Relaxed surfaces of AgBeCdAlS4 (I-4)

Miller indices refer to the conventional cell with roughly a = 5.6 Å, c = 10.2 Å. A slab's termination, or an adsorbate's site, needn't be the most stable one. Unless it was free, the lattice is the bulk crystal's, which may come from another functional.

A (102) slab (6 Ag, 6 Al, 6 Be, 6 Cd and 24 S atoms), relaxed in r2SCAN+rVV10 with the first 16 atoms held:
48
Lattice="5.5831 0 0 0 15.1096 0 0 0 24.2084" pbc="T T F"
S 4.127 13.054 10.961
S 4.488 1.625 11.211
Be 0 3.429 11.208
Cd 0 7.206 11.208
Ag 0 10.984 11.208
Al 0 14.761 11.208
S 3.887 9.091 11.292
S 4.247 5.055 11.366
S 1.336 3.437 12.842
Ag 2.792 1.366 13.088
Al 2.792 5.143 13.088
S 1.696 7.116 13.092
Be 2.792 8.921 13.088
Cd 2.792 12.698 13.088
S 1.456 10.547 13.247
S 1.095 14.583 13.173
S 4.095 2.158 7.086
S 4.534 5.786 7.13
S 3.74 13.166 7.392
S 4.192 9.106 7.57
Ag 5.154 0.036 7.83
Al 5.167 3.844 7.911
Be 5.311 7.464 7.92
Cd 5.245 11.387 7.977
Ag 3.006 5.455 9.118
S 1.381 7.458 9.1
Cd 2.831 1.63 9.208
Be 2.845 13.06 9.216
Al 2.784 9.235 9.313
S 1.724 11.213 9.342
S 1.167 3.641 9.448
S 1.437 14.668 9.458
S 4.179 8.891 14.713
Cd 5.559 3.174 14.982
S 3.9 5.045 15.042
S 4.495 12.607 14.982
Be 0.034 14.368 15.019
S 4.305 0.977 15.094
Al 0.04 10.631 15.05
Ag 0.167 6.895 15.224
Al 2.426 1.116 16.209
Ag 2.489 12.316 16.389
Be 2.43 4.876 16.453
Cd 2.415 8.49 16.473
S 1.24 14.497 16.705
S 1.626 3.042 16.925
S 1.017 10.463 17.027
S 1.505 6.378 17.301

A (110) slab (6 Ag, 6 Al, 6 Be, 6 Cd and 24 S atoms), relaxed in r2SCAN+rVV10:
48
Lattice="7.8957 0 0 0 10.1793 0 0 0 26.2435" pbc="T T F"
S 5.402 1.615 7.081
S 1.363 6.524 7.192
Ag 6.942 0.003 7.776
Be 0.55 5.064 7.99
S 3.609 8.991 8.669
Al 5.84 2.472 8.998
S 0.052 3.525 9.009
Al 1.959 7.567 9.071
S 4.25 4.082 9.314
Cd 2.372 2.555 9.505
Cd 5.65 8.005 9.525
S 0.125 8.916 9.483
S 6.108 1.213 10.944
S 2.242 6.295 10.954
Ag 3.947 9.956 10.994
Ag 0.055 5.028 11.105
Be 3.968 5.077 11.127
Be 7.824 10.17 11.153
S 5.729 6.248 11.316
S 1.739 1.082 11.387
S 3.762 3.848 12.868
S 7.72 8.937 12.886
Al 1.968 2.503 13.126
Cd 5.915 2.502 13.118
Cd 1.981 7.591 13.126
Al 5.928 7.592 13.117
S 0.176 3.848 13.357
S 4.133 8.937 13.375
S 2.167 1.158 14.927
S 6.157 6.172 14.856
Be 0.072 5.081 15.091
Ag 7.841 10.118 15.139
Be 3.928 10.167 15.116
Ag 3.948 4.866 15.25
S 5.654 1.205 15.29
S 1.787 6.302 15.3
Cd 2.246 2.915 16.718
Cd 5.523 7.645 16.738
S 7.771 3.827 16.76
S 3.646 9.172 16.929
Al 5.937 2.477 17.173
Al 2.056 7.562 17.245
S 7.844 8.614 17.235
S 4.287 3.901 17.575
Be 7.345 10.154 18.254
Ag 0.954 5.093 18.467
S 6.532 1.435 19.052
S 2.494 6.705 19.163

A (103) slab (4 Ag, 4 Al, 4 Be, 4 Cd and 16 S atoms), relaxed in r2SCAN+rVV10 with the first 12 atoms held:
32
Lattice="5.5831 0 0 -2.7915 9.7999 0 0 0 25.843" pbc="T T F"
S 4.488 0.872 11.051
Be 0 2.643 11.394
S 4.247 4.209 11.862
Cd 0 6.351 12.119
S -1.696 8.184 12.563
Ag 2.792 0.258 12.844
S 1.336 2.337 12.999
Al 2.792 3.965 13.569
S 1.696 5.901 13.951
Be 2.792 7.672 14.294
S 1.456 9.238 14.761
Cd 0 1.579 15.018
S 4.154 2.065 7.139
S -1.032 5.705 7.901
Al -0.444 3.609 8.224
Be -0.256 7.231 8.942
S -1.372 8.924 8.901
Cd 2.819 1.23 9.012
S 1.161 3.172 9.726
Ag 2.937 5.029 9.7
S 1.395 7.054 10.13
Al 2.812 8.778 10.634
S 3.912 3.462 15.49
Ag 0.164 5.263 15.942
S -1.42 7.349 15.922
Al 0.042 8.996 16.514
S 1.742 1.19 16.889
Be 2.452 3.137 16.866
Cd 2.363 6.612 17.526
Ag 5.504 0.184 18.033
S 1.456 4.398 17.976
S 0.946 8.476 18.49

A (121) slab (5 Ag, 5 Al, 5 Be, 5 Cd and 20 S atoms), relaxed in r2SCAN+rVV10 with the first 16 atoms held:
40
Lattice="6.4413 0 0 0.8176 10.1569 0 0 0 27.131" pbc="T T F"
S 1.566 6.084 11.337
Cd 5.64 5.176 11.444
S 7.164 9.689 11.497
Ag 4.839 8.817 12.05
S 5.379 2.764 12.185
Al 3.221 2.302 12.656
S 4.432 6.576 13.18
Be 2.42 5.943 13.262
S 3.168 0.336 13.762
S 2.324 3.941 13.922
Cd 1.619 9.584 13.869
Ag 6.441 3.069 14.475
S 1.357 7.172 14.609
Al 5.64 6.71 15.081
S 6.034 0.827 15.605
Be 4.022 0.195 15.687
Ag 6.952 9.915 8.113
S 6.988 7.578 8.261
S 5.7 1.929 8.836
Be 5.121 7.12 8.961
S 4.871 5.194 9.053
Cd 3.638 0.785 9.467
S 3.782 8.541 9.668
Ag 2.783 4.396 9.914
Al 1.611 8.018 10.181
Be 6.415 1.55 10.739
S 2.009 2.192 10.767
Cd 3.156 3.633 16.179
S 5.622 4.742 16.169
S 4.766 8.314 16.386
Ag 2.356 7.656 16.903
S 3.048 1.358 17.148
Al 0.85 0.945 17.507
S 2.931 5.087 18.305
Cd 6.258 7.918 18.333
Al 5.128 4.494 18.378
S 1.764 9.279 18.787
S 6.52 2.724 18.877
Be 1.195 4.433 19.083
S 6.273 5.825 19.732
